Relaxed point defects in CuHg2AlTe4 (I-42m)

Each is one defect in a periodic cell, named by the atoms that it adds and removes. Nearby atoms may have rearranged, and its site needn't be the most stable one. Unless it was free, the lattice is the bulk crystal's, which may come from another functional.

One Hg vacancy (Al8Cu8Hg15Te32), relaxed in r2SCAN+rVV10:
63
Lattice="-12.4622 0 0 0 -12.4622 0 18.6933 18.6933 12.6265" pbc="T T T"
Cu -6.235 -6.227 0.016
Al -9.365 -3.123 0.027
Al -3.097 -3.108 0.027
Cu -6.227 -0.004 0.016
Al -9.401 -9.398 0.054
Al -3.061 -9.295 0.054
Cu -0.059 -6.314 0.077
Cu 0.059 0.083 0.077
Te -7.788 -7.757 1.414
Te -4.673 -4.721 1.431
Te 1.533 -4.738 1.431
Te -7.789 -1.51 1.431
Te -1.533 -1.493 1.431
Te -4.674 1.526 1.414
Te -1.348 -7.99 1.543
Te 1.348 1.759 1.543
Hg -2.966 -6.335 3.043
Hg 2.966 0.104 3.043
Hg -6.231 -3.116 3.157
Hg 0 -3.116 3.158
Hg -6.231 3.116 3.155
Hg 3.012 -6.38 3.27
Hg -3.012 0.149 3.27
Te -1.357 1.768 4.77
Te 1.357 4.463 4.77
Te -1.59 -4.672 4.899
Te 4.626 -4.673 4.883
Te -4.626 -1.558 4.883
Te 1.59 -1.559 4.899
Te 4.609 1.582 4.882
Te -4.609 4.649 4.882
Cu -3.033 3.056 6.236
Cu 3.033 3.175 6.236
Cu -3.119 -3.119 6.297
Cu 3.119 -3.112 6.297
Al 6.224 0.018 6.286
Al -0.052 0.054 6.259
Al 0.052 6.177 6.259
Al 6.239 6.213 6.286
Te 1.595 1.582 7.714
Te 7.838 1.604 7.688
Te 4.624 4.627 7.688
Te 10.867 4.649 7.714
Te 1.584 7.812 7.705
Te 7.809 7.812 7.717
Te 4.653 10.881 7.717
Te 10.878 10.881 7.705
Hg 12.462 3.116 9.448
Hg 6.231 3.116 9.47
Hg 3.123 6.234 9.458
Hg 9.35 6.223 9.482
Hg 6.231 9.347 9.491
Hg 12.462 9.347 9.47
Hg 3.113 12.47 9.482
Hg 9.339 12.459 9.458
Te 13.996 4.694 11.223
Te 4.698 7.752 11.226
Te 10.927 7.762 11.235
Te 7.765 10.941 11.226
Te 13.997 10.931 11.235
Te 10.928 14 11.223
Te 7.742 4.722 11.252
Te 4.72 13.971 11.252
